Relaxed structures: P-4m2 InGaP2(100) [zincblende (110)] on Pnma LaRhO3(001)

2 cells of InGaP2(100) on 1 of LaRhO3(001), with [001] along [100]; the film is strained by +0.2% and −1.1% in the plane and +0.3% along its normal. The learned potential PET-MAD placed the film on the substrate, for up to three pairs of terminations. DFT then relaxed up to 6 Å on each side of the interface, with the rest of the substrate held and the rest of the film rigid, and the same atoms of each slab alone.

The interface (12 Ga, 12 In, 16 La, 48 O, 24 P and 16 Rh atoms), relaxed in r2SCAN+rVV10:
128
Lattice="5.7208 0 0 0 7.8813 0 0 0 57.6" pbc="T T F"
O 0.982 4.111 6.512
O 0.984 7.739 6.509
O 2.727 1.978 7.026
La 0.284 1.984 7.328
La 5.539 5.925 7.311
Rh 2.677 0.033 7.526
Rh 2.677 3.927 7.529
O 3.069 5.92 7.727
O 4.553 0.377 8.48
O 4.543 3.576 8.483
O 1.75 0.349 9.242
O 1.717 3.548 9.217
O 0.168 5.913 9.606
La 3.262 1.971 10.079
Rh 5.713 0.002 10.157
Rh 5.709 3.942 10.158
La 2.562 5.909 10.204
O 5.594 1.973 10.721
O 3.999 4.339 11.251
O 4.007 7.477 11.254
O 1.146 4.331 11.85
O 1.146 7.491 11.85
O 2.73 1.97 12.39
La 5.374 5.911 12.845
Rh 2.86 0 12.927
Rh 2.86 3.941 12.927
La 0.347 1.97 13.01
O 2.991 5.911 13.464
O 4.575 0.39 14.005
O 4.575 3.55 14.005
O 1.715 0.39 14.607
O 1.715 3.55 14.607
O 0.131 5.911 15.147
La 3.208 1.97 15.601
Rh 0 0 15.684
Rh 0 3.941 15.684
La 2.513 5.911 15.767
O 5.59 1.97 16.221
O 4.006 4.331 16.762
O 4.006 7.491 16.762
O 1.146 4.331 17.363
O 1.146 7.491 17.363
O 2.73 1.97 17.904
Rh 2.86 0 18.441
Rh 2.86 3.941 18.441
La 5.374 5.911 18.358
La 0.347 1.97 18.524
O 2.991 5.911 18.978
O 4.575 0.39 19.518
O 4.575 3.55 19.518
O 1.715 0.39 20.12
O 1.715 3.55 20.12
O 0.131 5.911 20.661
La 3.208 1.97 21.115
Rh 0 0 21.198
Rh 0 3.941 21.198
La 2.513 5.911 21.28
O 5.59 1.97 21.735
O 4.006 4.331 22.275
O 4.006 7.491 22.275
O 1.15 4.314 22.874
O 1.144 7.495 22.872
O 2.714 1.966 23.414
Rh 2.867 0.007 23.946
La 5.399 5.909 23.857
Rh 2.873 3.923 23.959
La 0.318 1.972 24.054
O 3.031 5.906 24.465
O 4.549 0.389 25.019
O 4.535 3.552 25.105
O 1.716 0.374 25.635
O 1.718 3.468 25.609
O 0.27 5.872 26.153
La 3.114 1.924 26.7
Rh 5.684 7.803 26.747
Rh 0.073 3.96 26.787
La 2.684 5.971 26.752
O 5.421 1.942 27.285
O 3.894 7.679 27.703
O 4.21 4.508 27.938
P 1.158 3.754 28.941
P 0.742 7.434 28.925
Ga 5.644 1.755 29.196
Ga 5.232 5.393 29.276
In 2.555 7.623 30.693
P 4.07 1.727 30.951
In 2.577 3.719 31.035
P 4.032 5.687 31.209
P 1.067 7.653 32.857
Ga 5.374 1.668 32.958
P 0.948 3.662 32.953
Ga 5.468 5.705 33.043
P 4.09 1.719 34.95
P 4.09 5.66 34.95
In 2.525 3.687 34.951
In 2.525 7.628 34.951
Ga 5.388 1.708 36.947
P 0.983 3.677 36.949
Ga 5.388 5.648 36.947
P 0.983 7.617 36.949
P 4.09 1.719 38.945
In 2.525 3.687 38.946
P 4.09 5.66 38.945
In 2.525 7.628 38.946
Ga 5.388 1.708 40.942
P 0.983 3.677 40.944
Ga 5.388 5.648 40.942
P 0.983 7.617 40.944
P 4.09 1.719 42.94
In 2.525 3.687 42.941
P 4.09 5.66 42.94
In 2.525 7.628 42.941
Ga 5.388 1.708 44.937
P 0.983 3.677 44.939
Ga 5.388 5.648 44.937
P 0.983 7.617 44.939
P 4.115 1.711 46.942
In 2.537 3.681 46.91
P 4.115 5.651 46.942
In 2.537 7.622 46.91
P 1 3.679 48.947
P 1 7.619 48.947
Ga 5.395 1.709 48.977
Ga 5.395 5.65 48.977
In 2.928 3.679 50.525
In 2.928 7.62 50.525
P 4.3 1.708 51.094
P 4.3 5.649 51.094

The strained slab of P-4m2 InGaP2(100) [zincblende (110)] alone (12 Ga, 12 In and 24 P atoms), relaxed in r2SCAN+rVV10:
48
Lattice="5.7208 0 0 0 7.8813 0 0 0 35.84" pbc="T T F"
P 1.098 3.667 6.705
P 1.098 7.608 6.705
Ga 0.056 1.697 7.428
Ga 0.056 5.637 7.429
In 2.516 3.666 8.843
In 2.516 7.607 8.843
P 4.081 1.696 9.033
P 4.081 5.637 9.032
P 1.027 3.664 10.935
P 1.027 7.605 10.935
Ga 5.419 1.694 11.009
Ga 5.419 5.635 11.009
P 4.102 1.694 12.97
In 2.537 3.662 12.972
P 4.102 5.635 12.97
In 2.537 7.603 12.972
Ga 5.4 1.682 14.968
P 0.995 3.651 14.969
Ga 5.4 5.623 14.968
P 0.995 7.592 14.969
P 4.102 1.694 16.965
In 2.537 3.662 16.967
P 4.102 5.635 16.965
In 2.537 7.603 16.967
Ga 5.4 1.682 18.963
P 0.995 3.651 18.964
Ga 5.4 5.623 18.963
P 0.995 7.592 18.964
P 4.102 1.694 20.961
In 2.537 3.662 20.962
P 4.102 5.635 20.961
In 2.537 7.603 20.962
Ga 5.4 1.682 22.958
P 0.995 3.651 22.959
Ga 5.4 5.623 22.958
P 0.995 7.592 22.959
In 2.549 3.656 24.931
In 2.549 7.596 24.931
P 4.127 1.685 24.963
P 4.127 5.626 24.963
Ga 5.407 1.683 26.998
P 1.012 3.653 26.967
Ga 5.407 5.624 26.998
P 1.012 7.594 26.967
In 2.94 3.654 28.546
In 2.94 7.594 28.546
P 4.312 1.683 29.115
P 4.312 5.624 29.115

The interface (12 Ga, 12 In, 16 La, 48 O, 24 P and 16 Rh atoms), relaxed in r2SCAN+rVV10:
128
Lattice="5.7208 0 0 0 7.8813 0 0 0 60.48" pbc="T T F"
O 0.982 4.111 7.876
O 0.984 7.739 7.874
O 2.727 1.978 8.391
La 0.284 1.984 8.692
La 5.539 5.925 8.676
Rh 2.677 0.033 8.891
Rh 2.677 3.927 8.894
O 3.069 5.92 9.092
O 4.553 0.377 9.844
O 4.543 3.576 9.848
O 1.75 0.349 10.606
O 1.717 3.548 10.582
O 0.168 5.913 10.97
La 3.262 1.971 11.444
Rh 5.713 0.002 11.521
Rh 5.709 3.942 11.522
La 2.562 5.909 11.568
O 5.594 1.973 12.086
O 3.999 4.339 12.615
O 4.007 7.477 12.619
O 1.146 4.331 13.214
O 1.146 7.491 13.214
O 2.73 1.97 13.755
La 5.374 5.911 14.209
Rh 2.86 0 14.292
Rh 2.86 3.941 14.292
La 0.347 1.97 14.374
O 2.991 5.911 14.829
O 4.575 0.39 15.369
O 4.575 3.55 15.369
O 1.715 0.39 15.971
O 1.715 3.55 15.971
O 0.131 5.911 16.512
Rh 0 0 17.049
La 3.208 1.97 16.966
Rh 0 3.941 17.049
La 2.513 5.911 17.131
O 5.59 1.97 17.585
O 4.006 4.331 18.126
O 4.006 7.491 18.126
O 1.146 4.331 18.728
O 1.146 7.491 18.728
O 2.73 1.97 19.269
La 5.374 5.911 19.723
Rh 2.86 0 19.805
Rh 2.86 3.941 19.805
La 0.347 1.97 19.888
O 2.991 5.911 20.342
O 4.575 0.39 20.883
O 4.575 3.55 20.883
O 1.715 0.39 21.485
O 1.715 3.55 21.485
O 0.131 5.911 22.025
La 3.208 1.97 22.479
Rh 0 0 22.562
Rh 0 3.941 22.562
La 2.513 5.911 22.645
O 5.59 1.97 23.099
O 4.006 4.331 23.64
O 4.006 7.491 23.64
O 1.177 4.302 24.23
O 1.177 7.52 24.229
O 2.751 1.97 24.784
La 5.4 5.911 25.197
Rh 2.899 0.029 25.326
Rh 2.899 3.911 25.326
La 0.341 1.971 25.42
O 2.995 5.911 25.788
O 4.653 0.277 26.332
O 4.652 3.661 26.333
O 1.766 0.438 27.031
O 1.767 3.501 27.032
O 0.208 5.91 27.529
La 2.575 5.91 28.021
Rh 5.696 3.952 28.092
Rh 5.695 7.868 28.092
La 2.888 1.968 28.383
O 5.252 1.969 28.525
O 3.999 4.331 29.115
O 3.998 7.491 29.115
P 1.018 4.074 30.362
In 4.934 5.91 30.43
P 1.017 7.744 30.362
In 5.462 1.969 30.707
P 3.525 1.968 32.309
Ga 2.275 3.983 32.362
Ga 2.275 7.835 32.361
P 3.562 5.909 32.5
In 5.063 1.967 34.347
P 0.954 0.029 34.361
P 0.953 3.905 34.362
In 5.169 5.908 34.416
P 3.564 1.964 36.366
Ga 2.248 3.935 36.365
P 3.564 5.904 36.366
Ga 2.248 7.876 36.365
P 0.95 0.006 38.362
In 5.106 1.974 38.364
P 0.95 3.947 38.362
In 5.106 5.915 38.364
P 3.564 1.964 40.361
Ga 2.248 3.935 40.36
P 3.564 5.904 40.361
Ga 2.248 7.876 40.36
P 0.95 0.006 42.357
In 5.106 1.974 42.359
P 0.95 3.947 42.357
In 5.106 5.915 42.359
P 3.564 1.964 44.356
Ga 2.248 3.935 44.355
P 3.564 5.904 44.356
Ga 2.248 7.876 44.355
P 0.95 0.006 46.353
In 5.106 1.974 46.354
P 0.95 3.947 46.353
In 5.106 5.915 46.354
Ga 2.267 0.005 48.312
Ga 2.267 3.946 48.312
P 3.592 1.975 48.381
P 3.592 5.916 48.381
P 0.934 0.005 50.289
P 0.934 3.946 50.289
In 5.091 1.975 50.471
In 5.091 5.916 50.471
Ga 2.609 0.004 51.909
Ga 2.609 3.944 51.909
P 3.664 1.973 52.61
P 3.664 5.914 52.61

The strained slab of P-4m2 InGaP2(100) [zincblende (110)] alone (12 Ga, 12 In and 24 P atoms), relaxed in r2SCAN+rVV10:
48
Lattice="5.7208 0 0 0 7.8813 0 0 0 35.84" pbc="T T F"
P 1.182 3.932 6.719
P 1.182 7.872 6.719
In 5.524 1.961 7.282
In 5.524 5.902 7.282
Ga 2.265 3.931 8.826
Ga 2.265 7.872 8.826
P 3.596 1.961 8.863
P 3.596 5.901 8.863
In 5.141 1.96 10.892
P 0.997 3.931 10.871
In 5.141 5.901 10.891
P 0.996 7.871 10.871
P 3.59 1.956 12.876
Ga 2.274 3.927 12.874
P 3.59 5.896 12.876
Ga 2.274 7.868 12.874
In 5.132 1.966 14.873
P 0.976 3.939 14.872
In 5.132 5.907 14.873
P 0.976 7.88 14.872
P 3.59 1.956 16.871
Ga 2.274 3.927 16.869
P 3.59 5.896 16.871
Ga 2.274 7.868 16.869
In 5.132 1.966 18.868
P 0.976 3.939 18.867
In 5.132 5.907 18.868
P 0.976 7.88 18.867
P 3.59 1.956 20.866
Ga 2.274 3.927 20.864
P 3.59 5.896 20.866
Ga 2.274 7.868 20.864
In 5.132 1.966 22.863
P 0.976 3.939 22.862
In 5.132 5.907 22.863
P 0.976 7.88 22.862
Ga 2.293 3.938 24.822
Ga 2.293 7.879 24.822
P 3.618 1.967 24.89
P 3.618 5.908 24.89
P 0.96 3.937 26.798
P 0.96 7.878 26.798
In 5.117 1.967 26.98
In 5.117 5.908 26.98
Ga 2.635 3.936 28.418
Ga 2.635 7.877 28.418
P 3.69 1.965 29.119
P 3.69 5.905 29.119
